Relaxed structures from a DFT study of interstitial H near the interface of SiO2 on Si(001) (model 2)

They can include metastable forms and reference structures, such as a clean host or a free molecule. Learned potentials proposed many of the starting structures, and made any amorphous part.

A periodic cell (H7O84Si167, charge -1), relaxed in r2SCAN:
258
Lattice="12.1738 0 0 0 12.1738 0 0.0833 -0.0539 29.9199" pbc="T T T"
H 12.114 8.183 0.07
Si 9.07 6.954 0.227
Si 6.972 10.757 0.469
H 3.2 1.82 0.565
Si 4.12 5.199 0.685
O 7.858 7.929 0.694
Si 0.9 0.4 0.833
O 8.61 5.563 0.921
Si 4.624 1.678 1.002
Si 10.087 3.009 1.109
O 3.864 6.742 1.11
Si 11.161 7.759 1.112
Si 0.05 4.102 1.235
O 1.974 11.4 1.184
Si 10.889 11.64 1.259
Si 5.106 11.671 1.517
Si 7.285 8.882 1.924
O 2.884 9.044 1.927
Si 8.741 4.583 2.231
Si 1.156 2.327 2.308
Si 4.766 3.625 2.317
Si 3.517 7.625 2.442
Si 9.969 1.158 2.509
Si 12.057 6.068 2.48
Si 10.958 9.659 2.48
Si 2.464 10.534 2.487
H 6.94 0.399 2.817
Si 6.734 4.232 3.51
Si 5.575 8.009 3.499
Si 8.996 9.2 3.619
Si 2.986 2.986 3.682
Si 1.789 6.658 3.74
Si 4.269 11.489 3.658
Si 8.053 0.714 3.76
Si 10.269 5.459 3.829
Si 0.591 10.206 3.842
Si 11.685 1.815 3.895
Si 6.117 6.11 4.867
Si 3.678 1.167 5.019
Si 7.333 2.513 5.045
Si 9.626 7.358 5.042
Si 4.931 9.711 5.015
Si 2.4 4.813 5.059
Si 8.512 10.985 5.062
Si 10.976 3.655 5.17
Si 1.21 8.426 5.184
Si 0.056 12.099 5.151
Si 4.295 5.473 6.31
Si 1.893 0.566 6.448
Si 5.496 1.838 6.372
Si 7.842 6.696 6.393
Si 11.491 7.883 6.445
Si 3.101 9.091 6.412
Si 6.695 10.362 6.412
Si 10.349 11.535 6.437
Si 9.127 3.058 6.468
Si 0.623 4.262 6.498
Si 4.888 3.664 7.732
Si 6.097 0.013 7.752
Si 9.741 1.195 7.783
Si 1.242 2.394 7.796
Si 8.506 4.894 7.79
Si 12.143 6.085 7.827
Si 3.679 7.266 7.751
Si 7.273 8.525 7.766
Si 10.946 9.722 7.806
Si 2.486 10.915 7.79
Si 7.921 0.584 9.127
Si 11.581 1.778 9.145
Si 3.068 3.039 9.127
Si 6.69 4.257 9.142
Si 1.835 6.712 9.13
Si 5.464 7.914 9.139
Si 9.103 9.116 9.132
Si 0.628 10.327 9.135
Si 4.295 11.571 9.135
Si 10.324 5.47 9.176
Si 3.668 1.204 10.505
Si 7.289 2.392 10.479
Si 10.939 3.601 10.484
Si 2.441 4.873 10.47
Si 6.101 6.103 10.491
Si 9.73 7.323 10.508
Si 1.233 8.53 10.523
Si 4.874 9.754 10.502
Si 8.527 10.942 10.502
Si 12.196 12.129 10.528
Si 9.114 2.961 11.831
Si 0.601 4.25 11.803
Si 4.274 5.483 11.828
Si 1.861 0.564 11.889
Si 5.484 1.792 11.88
Si 7.913 6.732 11.867
Si 11.549 7.941 11.87
Si 3.05 9.184 11.881
Si 6.698 10.366 11.857
Si 10.363 11.499 11.885
Si 8.5 4.826 13.108
Si 12.124 6.07 13.144
Si 9.71 1.133 13.223
Si 1.248 2.439 13.152
Si 4.903 3.658 13.187
Si 3.692 7.334 13.156
Si 7.354 8.6 13.236
Si 10.983 9.721 13.34
Si 6.035 12.126 13.275
Si 2.433 10.943 13.363
Si 1.803 6.737 14.392
Si 11.598 1.793 14.463
Si 3.082 3.037 14.511
Si 6.74 4.268 14.541
Si 10.272 5.427 14.48
Si 5.521 7.956 14.527
Si 7.869 0.517 14.611
Si 9.14 9.162 14.72
Si 0.601 10.346 14.781
Si 4.27 11.499 14.764
Si 2.542 4.978 15.703
Si 10.971 3.599 15.789
Si 6.355 6.2 15.832
Si 7.398 2.445 15.864
Si 9.404 7.11 15.889
Si 12.147 0.143 16.03
Si 3.667 1.282 15.972
Si 1.161 8.346 15.986
Si 4.861 9.565 16.132
Si 8.489 10.982 16.167
O 7.87 6.649 16.457
Si 0.61 4.481 16.962
Si 4.223 6.025 17.044
Si 11.49 7.285 17.143
Si 5.564 1.987 17.209
Si 9.35 2.604 17.197
Si 10.095 0.275 17.259
Si 3.211 8.216 17.303
Si 1.795 0.907 17.351
O 12.126 5.85 17.619
Si 6.755 9.948 17.554
O 5.309 3.322 18.107
H 2.16 11.946 18.236
O 6.032 0.841 18.255
Si 1.456 2.992 18.518
O 11.343 8.088 18.543
O 9.138 3.378 18.657
Si 4.261 4.397 18.717
O 2.995 8.514 18.911
Si 6.021 11.599 19.021
O 2.881 3.603 19.055
O 9.887 10.156 19.195
O 8.841 7.83 19.436
Si 7.288 8.381 19.36
Si 10.467 11.652 19.414
O 6.258 7.113 19.507
Si 10.244 8.638 19.568
O 4.518 11.359 19.596
O 0.461 2.906 19.797
O 12.04 11.678 19.858
O 4.869 4.933 20.117
Si 8.899 3.21 20.255
O 7.042 11.699 20.282
O 7.88 1.985 20.502
Si 2.94 8.325 20.52
H 7.071 9.196 20.578
O 9.627 0.068 20.671
Si 5.385 6.361 20.669
O 2.315 0.03 20.768
Si 3.643 11.277 20.949
Si 8.099 0.476 21.041
O 10.305 2.873 20.975
O 8.25 4.506 20.984
O 4.081 7.271 21.014
O 1.446 7.901 20.969
O 10.976 8.656 20.998
Si 11.89 2.735 21.212
O 3.24 9.743 21.217
Si 0.746 12.092 21.167
Si 12.198 7.9 21.747
O 0.16 1.29 21.783
O 11.714 6.362 21.821
O 6.323 5.999 21.947
O 4.54 11.757 22.19
O 0.137 3.838 22.295
Si 7.36 4.798 22.324
O 0.674 10.944 22.273
H 7.914 0.37 22.489
O 6.617 3.423 22.774
Si 12.028 5.272 22.961
O 0.115 8.624 23.204
O 8.284 5.24 23.584
Si 12.231 10.21 23.559
Si 4.604 0.014 23.741
O 4.989 1.575 23.737
O 1.18 5.777 23.709
O 10.73 10.778 23.766
O 10.846 5.276 24.041
Si 6.129 2.638 24.111
O 3.15 11.94 24.406
O 5.72 11.361 24.543
Si 9.444 4.788 24.633
O 9.543 3.173 24.745
O 8.227 10.638 24.667
O 7.337 1.841 24.851
O 5.669 6.317 24.936
O 6.365 8.844 24.852
O 0.965 10.526 24.862
O 3.267 5.25 25.013
Si 9.732 11.094 25.003
O 5.483 3.726 25.098
O 9.664 0.53 25.249
Si 1.68 5.405 25.189
Si 6.755 10.362 25.257
Si 8.838 1.911 25.472
Si 4.769 5.099 25.509
Si 2.395 10.996 25.476
O 1.02 3.969 25.595
Si 6.086 7.599 25.83
O 3.304 9.703 25.808
O 9.226 5.474 26.084
O 1.281 6.615 26.191
O 10.294 10.15 26.188
O 2.946 2.479 26.602
O 7.409 7.274 26.701
O 0.485 1.564 26.812
Si 1.404 2.921 26.783
O 4.867 7.913 26.839
O 6.72 10.488 26.876
O 2.169 11.755 26.88
O 8.781 2.237 27.047
O 4.754 5.181 27.122
H 3.66 2.673 27.22
Si 3.752 9.01 27.213
Si 8.296 6.054 27.28
O 12.037 8.511 27.476
Si 11.126 9.874 27.544
Si 1.113 7.443 27.579
Si 0.911 0.229 27.665
O 7.323 4.846 27.761
O 11.999 11.218 27.784
O 2.456 8.308 27.881
O 5.487 2.923 28.019
O 5.645 0.295 28.121
O 1.117 3.722 28.14
Si 5.794 4.513 28.153
O 4.451 10.088 28.195
Si 5.903 10.848 28.269
O 9.269 0.149 28.502
O 9.16 6.62 28.53
Si 8.875 1.718 28.566
O 0.951 6.303 28.736
O 10.02 9.791 28.74
Si 5.884 1.656 28.982
O 1.245 0.716 29.173
O 7.46 1.862 29.327
Si 1.326 4.804 29.304
O 9.902 2.629 29.421
O 5.504 5.108 29.618
Si 9.373 11.077 29.587
O 2.902 4.716 29.726

A periodic cell (H7O84Si167, net moment 1 μB), relaxed in r2SCAN:
258
Lattice="12.1738 0 0 0 12.1738 0 0.0833 -0.0539 29.9199" pbc="T T T"
H 12.101 8.171 0.049
Si 9.038 6.965 0.217
Si 7.039 10.789 0.519
O 7.841 7.986 0.646
Si 4.089 5.252 0.665
Si 0.92 0.41 0.814
H 3.343 1.316 0.991
O 8.551 5.618 0.973
Si 4.754 1.764 1.124
Si 10.021 3.004 1.112
O 3.866 6.807 1.057
Si 11.147 7.755 1.092
O 2.03 11.42 1.135
Si 12.172 4.088 1.212
Si 10.898 11.65 1.256
H 7.067 1.539 1.742
Si 7.306 8.878 1.94
O 3.004 9.116 1.892
Si 6.266 0.233 2.098
Si 8.711 4.596 2.243
Si 1.117 2.333 2.299
Si 4.71 3.734 2.345
Si 3.544 7.657 2.414
Si 2.53 10.584 2.448
Si 9.915 1.139 2.511
Si 12.043 6.062 2.458
Si 10.998 9.661 2.464
Si 6.718 4.236 3.522
Si 5.593 8.002 3.505
Si 9.039 9.182 3.625
Si 4.373 11.554 3.598
Si 7.979 0.597 3.732
Si 2.939 3.008 3.679
Si 1.79 6.678 3.695
Si 10.27 5.446 3.826
Si 0.648 10.226 3.828
Si 11.647 1.803 3.887
Si 6.124 6.108 4.886
Si 3.673 1.177 4.984
Si 7.306 2.457 5
Si 2.386 4.844 5.049
Si 9.641 7.339 5.045
Si 4.954 9.741 4.993
Si 8.52 10.938 5.09
Si 0.057 12.1 5.139
Si 10.97 3.647 5.165
Si 1.227 8.43 5.165
Si 4.289 5.475 6.308
Si 1.898 0.559 6.428
Si 5.486 1.824 6.363
Si 9.111 3.024 6.434
Si 7.853 6.687 6.399
Si 11.506 7.882 6.434
Si 3.115 9.101 6.391
Si 6.699 10.339 6.431
Si 10.363 11.523 6.439
Si 0.617 4.266 6.489
Si 6.097 0.004 7.75
Si 4.882 3.657 7.723
Si 3.684 7.273 7.741
Si 9.743 1.186 7.773
Si 1.252 2.396 7.777
Si 8.501 4.865 7.77
Si 12.145 6.085 7.821
Si 7.274 8.506 7.779
Si 10.954 9.71 7.805
Si 2.491 10.913 7.779
Si 7.923 0.576 9.121
Si 11.588 1.774 9.128
Si 3.07 3.032 9.123
Si 6.689 4.243 9.133
Si 1.838 6.712 9.122
Si 5.462 7.902 9.145
Si 9.108 9.107 9.13
Si 0.635 10.321 9.13
Si 4.295 11.563 9.132
Si 10.321 5.455 9.159
Si 3.669 1.197 10.501
Si 7.29 2.383 10.473
Si 10.946 3.594 10.472
Si 2.445 4.87 10.461
Si 6.099 6.088 10.489
Si 9.728 7.308 10.499
Si 1.235 8.525 10.52
Si 4.873 9.747 10.501
Si 8.529 10.935 10.497
Si 12.2 12.126 10.518
Si 9.119 2.954 11.821
Si 0.604 4.245 11.795
Si 4.273 5.473 11.827
Si 1.862 0.559 11.884
Si 5.487 1.784 11.875
Si 7.912 6.722 11.861
Si 11.548 7.931 11.861
Si 3.05 9.177 11.88
Si 6.699 10.359 11.852
Si 10.366 11.494 11.876
Si 1.25 2.435 13.147
Si 8.502 4.817 13.101
Si 12.125 6.063 13.138
Si 9.713 1.127 13.216
Si 4.903 3.648 13.185
Si 3.691 7.326 13.154
Si 7.354 8.592 13.23
Si 10.982 9.713 13.331
Si 6.036 12.118 13.271
Si 2.432 10.937 13.359
Si 1.802 6.73 14.389
Si 11.599 1.788 14.457
Si 3.082 3.029 14.509
Si 6.741 4.26 14.536
Si 10.273 5.42 14.473
Si 5.521 7.95 14.521
Si 7.872 0.509 14.604
Si 9.139 9.157 14.715
Si 0.599 10.339 14.775
Si 4.269 11.494 14.759
Si 2.542 4.972 15.7
Si 10.971 3.593 15.785
Si 6.354 6.194 15.826
Si 7.398 2.436 15.857
Si 9.404 7.104 15.882
Si 12.147 0.137 16.026
Si 3.666 1.275 15.972
Si 1.158 8.341 15.982
Si 4.861 9.561 16.124
Si 8.489 10.977 16.166
O 7.87 6.643 16.446
Si 0.61 4.473 16.959
Si 4.222 6.023 17.038
Si 11.488 7.279 17.141
Si 5.566 1.979 17.205
Si 9.348 2.599 17.192
Si 10.099 0.272 17.259
Si 3.211 8.216 17.297
Si 1.793 0.898 17.353
O 12.125 5.844 17.611
Si 6.749 9.948 17.552
O 5.315 3.323 18.09
H 2.158 11.938 18.239
O 6.031 0.839 18.257
Si 1.455 2.986 18.519
O 11.336 8.076 18.542
O 9.127 3.374 18.648
Si 4.264 4.39 18.706
O 3.001 8.527 18.902
O 2.887 3.591 19.042
Si 6.02 11.598 19.026
O 9.894 10.158 19.181
O 8.834 7.836 19.435
Si 7.279 8.38 19.358
Si 10.479 11.65 19.417
O 6.252 7.109 19.497
Si 10.24 8.639 19.562
O 4.523 11.369 19.619
O 0.471 2.911 19.806
O 12.05 11.672 19.87
O 4.867 4.927 20.107
Si 8.895 3.206 20.247
O 7.054 11.689 20.277
O 7.88 1.977 20.501
Si 2.939 8.329 20.511
H 7.054 9.191 20.577
O 9.636 0.063 20.674
Si 5.375 6.357 20.657
O 2.321 0.029 20.8
Si 8.106 0.469 21.038
O 10.303 2.871 20.961
O 8.243 4.5 20.98
O 4.071 7.265 21.001
O 1.44 7.909 20.95
O 10.97 8.666 20.994
Si 3.65 11.275 20.972
Si 11.886 2.736 21.212
O 3.243 9.739 21.224
Si 0.748 12.093 21.184
Si 12.194 7.901 21.73
O 0.156 1.294 21.789
O 11.709 6.363 21.794
O 6.309 5.997 21.939
O 4.55 11.739 22.223
O 0.11 3.839 22.306
Si 7.341 4.791 22.31
O 0.666 10.955 22.302
H 7.918 0.362 22.486
O 6.593 3.415 22.756
Si 12.002 5.283 22.947
O 0.117 8.611 23.194
O 8.246 5.236 23.584
Si 12.225 10.191 23.568
O 1.149 5.789 23.706
Si 4.593 0.016 23.768
O 4.964 1.581 23.764
O 10.713 10.738 23.78
O 10.812 5.314 24.023
Si 6.117 2.644 24.102
O 3.136 11.916 24.421
Si 9.424 4.791 24.612
O 5.705 11.396 24.614
O 9.551 3.174 24.694
O 7.333 1.853 24.841
O 8.204 10.646 24.755
O 5.601 6.359 24.937
O 6.328 8.878 24.939
O 0.961 10.485 24.882
O 3.233 5.206 24.988
Si 9.726 11.095 25.011
O 5.496 3.751 25.092
O 9.672 0.537 25.212
Si 1.651 5.402 25.176
Si 6.726 10.392 25.335
Si 8.848 1.918 25.426
Si 4.737 5.106 25.484
Si 2.384 10.978 25.494
O 0.966 3.981 25.598
Si 6.048 7.601 25.869
O 3.313 9.711 25.882
O 9.196 5.437 26.083
O 1.289 6.62 26.186
O 10.299 10.177 26.212
O 2.904 2.444 26.537
O 7.377 7.236 26.713
O 0.445 1.557 26.807
Si 1.373 2.91 26.753
O 4.857 7.909 26.918
O 2.147 11.756 26.889
O 8.818 2.249 27.005
O 6.67 10.534 26.967
H 3.629 2.672 27.131
O 4.707 5.188 27.101
Si 8.262 6.009 27.276
Si 3.73 8.992 27.282
O 12.018 8.504 27.481
Si 1.089 7.429 27.578
Si 11.125 9.875 27.557
Si 0.894 0.235 27.666
O 7.277 4.801 27.749
O 11.996 11.214 27.839
O 2.425 8.289 27.927
O 5.363 2.928 28.033
O 1.146 3.691 28.134
Si 5.736 4.514 28.134
O 5.451 0.289 28.201
O 4.421 10.039 28.321
Si 5.823 10.874 28.336
O 9.265 0.157 28.484
Si 8.848 1.724 28.516
O 9.122 6.571 28.535
O 0.898 6.276 28.719
O 10.004 9.788 28.75
Si 5.799 1.672 28.976
O 1.254 0.747 29.164
O 7.392 1.828 29.198
Si 1.289 4.787 29.291
O 9.819 2.637 29.428
O 5.466 5.118 29.599
Si 9.39 11.096 29.568
O 2.855 4.736 29.759

A periodic cell (H7O84Si167, net moment 1 μB), relaxed in r2SCAN:
258
Lattice="12.1738 0 0 0 12.1738 0 0.0833 -0.0539 29.9199" pbc="T T T"
H 12.126 8.194 0.064
Si 9.073 6.953 0.207
Si 6.95 10.694 0.47
Si 4.121 5.237 0.663
O 7.864 7.935 0.681
Si 0.922 0.396 0.821
H 3.252 1.585 0.766
O 8.612 5.57 0.916
Si 4.702 1.782 1.035
Si 10.077 3.015 1.1
O 3.895 6.789 1.064
Si 11.167 7.753 1.092
Si 0.042 4.095 1.216
O 2.032 11.417 1.161
Si 10.896 11.631 1.257
Si 7.288 8.84 1.943
O 2.955 9.077 1.888
Si 5.647 12.05 1.879
Si 8.747 4.593 2.228
Si 1.157 2.333 2.294
Si 4.755 3.711 2.339
Si 3.535 7.637 2.415
Si 9.998 1.164 2.501
Si 12.06 6.064 2.462
Si 10.963 9.646 2.467
Si 2.451 10.528 2.47
H 6.957 0.471 2.817
Si 6.751 4.247 3.515
Si 5.579 7.985 3.51
Si 9.008 9.193 3.621
Si 4.256 11.454 3.647
Si 2.98 2.998 3.673
Si 1.799 6.662 3.708
Si 8.166 0.74 3.848
Si 10.28 5.461 3.822
Si 0.592 10.199 3.837
Si 11.705 1.822 3.896
Si 6.131 6.104 4.887
Si 3.683 1.165 4.987
Si 9.637 7.352 5.045
Si 4.951 9.697 5.024
Si 7.339 2.53 5.057
Si 2.404 4.825 5.051
Si 8.53 10.966 5.081
Si 0.063 12.098 5.143
Si 10.983 3.66 5.166
Si 1.224 8.417 5.172
Si 4.299 5.468 6.311
Si 1.905 0.556 6.435
Si 5.499 1.822 6.361
Si 7.858 6.694 6.403
Si 11.505 7.88 6.441
Si 3.108 9.086 6.409
Si 6.706 10.357 6.424
Si 10.368 11.528 6.445
Si 9.141 3.062 6.474
Si 0.63 4.266 6.493
Si 4.891 3.653 7.725
Si 6.106 0.01 7.756
Si 9.75 1.193 7.781
Si 1.256 2.393 7.783
Si 8.519 4.894 7.799
Si 12.152 6.084 7.827
Si 3.689 7.263 7.75
Si 7.285 8.52 7.774
Si 10.965 9.714 7.81
Si 2.497 10.911 7.787
Si 7.932 0.581 9.127
Si 11.595 1.775 9.136
Si 3.076 3.033 9.126
Si 6.697 4.247 9.137
Si 1.843 6.71 9.13
Si 5.472 7.91 9.141
Si 9.118 9.113 9.134
Si 0.643 10.323 9.138
Si 4.302 11.566 9.135
Si 10.336 5.47 9.181
Si 3.675 1.199 10.504
Si 7.297 2.387 10.478
Si 10.952 3.597 10.48
Si 2.45 4.87 10.467
Si 6.106 6.095 10.488
Si 9.739 7.321 10.512
Si 1.243 8.527 10.526
Si 4.882 9.75 10.503
Si 8.536 10.939 10.501
Si 0.032 12.127 10.525
Si 9.125 2.957 11.827
Si 0.61 4.246 11.801
Si 4.28 5.478 11.828
Si 1.868 0.561 11.889
Si 5.492 1.787 11.878
Si 7.919 6.726 11.864
Si 11.558 7.939 11.872
Si 3.058 9.18 11.883
Si 6.707 10.361 11.855
Si 10.372 11.497 11.883
Si 8.507 4.821 13.104
Si 12.131 6.066 13.142
Si 9.718 1.13 13.221
Si 1.256 2.436 13.152
Si 4.91 3.653 13.185
Si 3.698 7.329 13.156
Si 7.359 8.594 13.234
Si 10.989 9.719 13.339
Si 6.041 12.121 13.273
Si 2.439 10.939 13.362
Si 1.809 6.733 14.39
Si 11.604 1.79 14.46
Si 3.089 3.033 14.51
Si 6.746 4.263 14.538
Si 10.278 5.423 14.476
Si 5.526 7.953 14.526
Si 7.875 0.513 14.608
Si 9.144 9.159 14.718
Si 0.606 10.343 14.78
Si 4.276 11.495 14.761
Si 2.549 4.975 15.701
Si 10.976 3.595 15.786
Si 6.36 6.195 15.83
Si 7.402 2.44 15.861
Si 9.409 7.106 15.885
Si 12.152 0.14 16.028
Si 3.673 1.276 15.97
Si 1.164 8.343 15.983
Si 4.864 9.562 16.129
Si 8.491 10.979 16.166
O 7.876 6.644 16.45
Si 0.616 4.477 16.958
Si 4.227 6.023 17.043
Si 11.493 7.281 17.142
Si 5.569 1.981 17.207
Si 9.354 2.602 17.193
Si 10.1 0.273 17.255
Si 1.8 0.9 17.349
Si 3.213 8.214 17.301
O 12.132 5.847 17.613
Si 6.754 9.948 17.554
O 5.311 3.319 18.098
H 2.165 11.94 18.235
O 6.036 0.838 18.255
Si 1.459 2.985 18.513
O 11.341 8.081 18.541
O 9.137 3.375 18.651
Si 4.263 4.391 18.712
O 2.994 8.518 18.905
Si 6.02 11.598 19.025
O 2.883 3.597 19.051
O 9.885 10.155 19.181
O 8.836 7.829 19.428
Si 7.283 8.38 19.358
Si 10.471 11.648 19.41
O 6.25 7.114 19.501
Si 10.238 8.637 19.559
O 4.519 11.366 19.605
O 0.458 2.893 19.786
O 12.043 11.669 19.858
O 4.87 4.928 20.112
Si 8.897 3.208 20.249
O 7.045 11.694 20.283
O 7.881 1.981 20.498
Si 2.935 8.325 20.515
H 7.068 9.192 20.578
O 9.631 0.065 20.668
Si 5.376 6.36 20.661
O 2.312 0.024 20.784
Si 8.104 0.473 21.037
O 10.303 2.877 20.972
O 8.242 4.503 20.977
O 4.069 7.264 21.006
O 1.438 7.909 20.962
O 10.965 8.662 20.992
Si 3.643 11.274 20.957
Si 11.888 2.731 21.202
O 3.242 9.738 21.219
Si 0.74 12.088 21.171
Si 12.187 7.901 21.735
O 0.152 1.288 21.781
O 11.706 6.362 21.799
O 6.313 6.001 21.942
O 4.538 11.746 22.206
O 0.14 3.838 22.281
Si 7.344 4.793 22.31
O 0.654 10.946 22.285
H 7.921 0.37 22.487
O 6.593 3.42 22.757
Si 12.015 5.271 22.937
O 0.097 8.616 23.198
O 8.257 5.231 23.582
Si 12.209 10.198 23.559
O 4.956 1.584 23.744
O 1.157 5.78 23.702
Si 4.58 0.021 23.75
O 10.706 10.762 23.78
O 10.826 5.272 24.012
Si 6.104 2.646 24.097
O 3.124 11.932 24.408
Si 9.43 4.79 24.616
O 5.693 11.391 24.586
O 9.531 3.176 24.748
O 8.199 10.645 24.707
O 7.312 1.853 24.845
O 5.625 6.345 24.933
O 6.324 8.867 24.879
O 0.943 10.502 24.87
O 3.232 5.247 25.024
Si 9.711 11.098 25.011
O 5.465 3.745 25.081
O 9.644 0.536 25.247
Si 1.643 5.407 25.182
Si 6.722 10.379 25.282
Si 8.815 1.916 25.46
Si 4.742 5.111 25.493
Si 2.371 10.985 25.473
O 0.983 3.973 25.598
Si 6.056 7.61 25.84
O 3.295 9.704 25.827
O 9.221 5.486 26.067
O 1.24 6.619 26.182
O 10.27 10.168 26.211
O 2.913 2.424 26.557
O 7.388 7.275 26.695
O 0.454 1.558 26.815
Si 1.386 2.908 26.76
O 4.855 7.92 26.878
O 6.676 10.497 26.913
O 2.138 11.74 26.881
O 8.747 2.234 27.041
H 3.65 2.7 27.113
O 4.737 5.185 27.11
Si 3.719 9.001 27.231
Si 8.288 6.058 27.259
O 12.001 8.51 27.492
Si 1.076 7.437 27.573
Si 11.1 9.877 27.558
Si 0.89 0.225 27.664
O 7.318 4.846 27.742
O 11.974 11.218 27.824
O 2.42 8.298 27.887
O 5.482 2.924 27.981
O 1.158 3.703 28.134
Si 5.788 4.518 28.125
O 5.567 0.287 28.171
O 4.399 10.075 28.247
Si 5.836 10.848 28.28
O 9.249 0.152 28.505
O 9.151 6.622 28.514
Si 8.851 1.722 28.556
O 0.92 6.289 28.726
O 9.983 9.792 28.757
Si 5.856 1.677 28.961
O 1.252 0.721 29.166
O 7.432 1.83 29.322
Si 1.32 4.797 29.29
O 9.868 2.634 29.419
O 5.501 5.092 29.599
Si 9.36 11.091 29.588
O 2.889 4.737 29.743
